Relaxed crystal structures

Ba(AsF6)(BF4) (Pnma), relaxed in r2SCAN:
{"group": "Pnma", "cell": {"a": 10.519, "b": 6.346, "c": 11.949}, "sites": [["Ba", "4c", 0.2372, 0.25, 0.1105], ["B", "4c", 0.3602, 0.25, 0.4281], ["As", "4c", 0.4818, 0.25, 0.8009], ["F", "4c", 0.0773, 0.25, 0.815], ["F", "4c", 0.3245, 0.25, 0.3153], ["F", "4c", 0.3864, 0.25, 0.9202], ["F", "4c", 0.4927, 0.25, 0.4353], ["F", "8d", 0.0757, 0.0552, 0.6368], ["F", "8d", 0.115, 0.5555, 0.2427], ["F", "8d", 0.1888, 0.571, 0.9807]]}

BaZnGaF7 (P21/c), relaxed in r2SCAN:
{"group": "P2_1/c", "cell": {"a": 5.381, "b": 10.792, "c": 9.053, "beta": 94.91}, "sites": [["Ba", "4e", 0.2221, 0.1682, 0.0406], ["Zn", "4e", 0.1825, 0.5631, 0.1145], ["Ga", "4e", 0.31, 0.6204, 0.7388], ["F", "4e", 0.0152, 0.5209, 0.7254], ["F", "4e", 0.1106, 0.7329, 0.2096], ["F", "4e", 0.1509, 0.095, 0.5018], ["F", "4e", 0.2886, 0.5919, 0.5304], ["F", "4e", 0.3327, 0.6511, 0.9431], ["F", "4e", 0.4007, 0.2112, 0.7798], ["F", "4e", 0.4997, 0.5294, 0.2376]]}

BaCaGaF7 (P21/c), relaxed in r2SCAN:
{"group": "P2_1/c", "cell": {"a": 5.539, "b": 10.869, "c": 9.246, "beta": 93.91}, "sites": [["Ba", "4e", 0.2612, 0.1712, 0.0358], ["Ca", "4e", 0.2121, 0.5688, 0.1283], ["Ga", "4e", 0.2841, 0.633, 0.7206], ["F", "4e", 0.0693, 0.4993, 0.7174], ["F", "4e", 0.0342, 0.7505, 0.2309], ["F", "4e", 0.1161, 0.1088, 0.5193], ["F", "4e", 0.2309, 0.6371, 0.516], ["F", "4e", 0.3841, 0.6216, 0.9166], ["F", "4e", 0.5034, 0.2723, 0.7965], ["F", "4e", 0.4535, 0.4763, 0.315]]}

Ba6Mg7F26 (Immm), relaxed in r2SCAN:
{"group": "Immm", "cell": {"a": 5.834, "b": 12.132, "c": 15.038}, "sites": [["Ba", "4i", 0, 0, 0.1468], ["Ba", "8l", 0, 0.2395, 0.351], ["Mg", "2b", 0, 0.5, 0.5], ["Mg", "4f", 0.2532, 0.5, 0], ["Mg", "4g", 0, 0.2323, 0], ["Mg", "4j", 0.5, 0, 0.2789], ["F", "4i", 0, 0, 0.4113], ["F", "4j", 0.5, 0, 0.1303], ["F", "4j", 0.5, 0, 0.4108], ["F", "8l", 0, 0.2193, 0.1274], ["F", "8n", 0.2507, 0.1123, 0], ["F", "8n", 0.2562, 0.3367, 0], ["F", "16o", 0.2322, 0.3865, 0.2421]]}

Ba2Zn3F10 (C2/m), relaxed in r2SCAN:
{"group": "C2/m", "cell": {"a": 18.675, "b": 5.997, "c": 7.841, "beta": 111.48}, "sites": [["Ba", "4i", 0.1151, 0, 0.7206], ["Ba", "4i", 0.2197, 0, 0.314], ["Zn", "4g", 0, 0.2426, 0], ["Zn", "4i", 0.3238, 0, 0.9789], ["Zn", "4i", 0.4258, 0, 0.5468], ["F", "4e", 0.25, 0.25, 0], ["F", "4h", 0, 0.2754, 0.5], ["F", "4i", 0.0153, 0, 0.1868], ["F", "4i", 0.2628, 0, 0.7145], ["F", "4i", 0.3653, 0, 0.253], ["F", "4i", 0.4802, 0, 0.8188], ["F", "8j", 0.1123, 0.2365, 0.0314], ["F", "8j", 0.1495, 0.2597, 0.4751]]}

BaIn2F8 (C2/m), relaxed in r2SCAN:
{"group": "C2/m", "cell": {"a": 6.734, "b": 10.263, "c": 4.159, "beta": 98.75}, "sites": [["Ba", "2a", 0, 0, 0], ["In", "4h", 0, 0.3256, 0.5], ["F", "4g", 0, 0.2648, 0], ["F", "4i", 0.3978, 0, 0.2272], ["F", "8j", 0.1882, 0.1415, 0.5608]]}

BaY2F8 (C2/m), relaxed in r2SCAN:
{"group": "C2/m", "cell": {"a": 6.979, "b": 10.497, "c": 4.267, "beta": 99.87}, "sites": [["Ba", "2a", 0, 0, 0], ["Y", "4h", 0, 0.3239, 0.5], ["F", "4g", 0, 0.2587, 0], ["F", "4i", 0.3913, 0, 0.2216], ["F", "8j", 0.1873, 0.1398, 0.5629]]}
